Relaxed structures from a DFT study of a free-standing 0.57 nm thick (110) film of CuAl2 (I4/mcm); 5 atomic layers, both faces Al-terminated and cut 1.35 Å above the next Al layer, with 4.9 O atoms/nm² adsorbed in an ordered layer on the top face

They can include metastable forms, forms that only their symmetry keeps from distorting, and reference structures, such as a clean host or a free molecule. Many lattices were held, and may come from another functional.

A film (6 Al, 2 Cu and 1 O atoms), relaxed in PBEsol:
9
Lattice="4.7938 0 0 2.3969 4.2391 0 0 0 19.2" pbc="T T F"
Al 2.456 0.686 7.44
Al 2.555 3.416 7.441
Al 4.901 2.05 8.68
Cu 6.097 4.168 9.523
Cu 3.7 4.173 9.739
Al 2.505 2.051 10.228
Al 4.764 0.785 11.742
Al 5.017 3.3 11.737
O 6.09 4.158 12.789

A film (6 Al, 2 Cu and 1 O atoms), relaxed in PBEsol:
9
Lattice="4.7938 0 0 2.3969 4.2391 0 0 0 19.2" pbc="T T F"
Al 2.444 0.745 7.46
Al 2.441 3.501 7.463
Al 4.868 2.127 8.584
Cu 3.701 0.148 9.638
Cu 3.701 4.109 9.635
Al 2.312 2.128 10.339
O 5.978 2.126 11.844
Al 0.329 0.528 11.892
Al 5.122 3.724 11.892

A film (6 Al, 2 Cu and 1 O atoms), relaxed in r2SCAN:
9
Lattice="4.7938 0 0 2.3969 4.2391 0 0 0 19.2" pbc="T T F"
Al 2.465 0.758 7.469
Al 2.365 3.493 7.469
Al 4.812 2.125 8.683
Cu 1.217 0.006 9.55
Cu 3.614 0.006 9.788
Al 2.415 2.125 10.169
Al 4.969 0.886 11.766
Al 4.655 3.365 11.766
O 1.217 0.006 12.809

A film (6 Al, 2 Cu and 1 O atoms), relaxed in PBEsol:
9
Lattice="4.7938 0 0 2.3969 4.2391 0 0 0 19.2" pbc="T T F"
Al 2.376 0.74 7.362
Al 2.514 3.455 7.411
Al 4.952 2.19 8.698
Cu 3.684 0.116 9.381
Cu 1.306 0.055 9.651
Al 2.473 2.192 10.635
Al 4.853 3.242 11.547
Al 4.785 0.665 11.605
O 6.549 3.302 12.17

A film (6 Al, 2 Cu and 1 O atoms), relaxed in r2SCAN:
9
Lattice="4.7938 0 0 2.3969 4.2391 0 0 0 19.2" pbc="T T F"
Al 2.308 0.653 7.346
Al 2.52 3.352 7.46
Al 4.988 2.227 8.741
Cu 3.696 0.174 9.34
Cu 1.319 0.081 9.682
Al 2.485 2.228 10.637
Al 4.877 3.227 11.526
Al 4.749 0.685 11.578
O 6.551 3.33 12.151
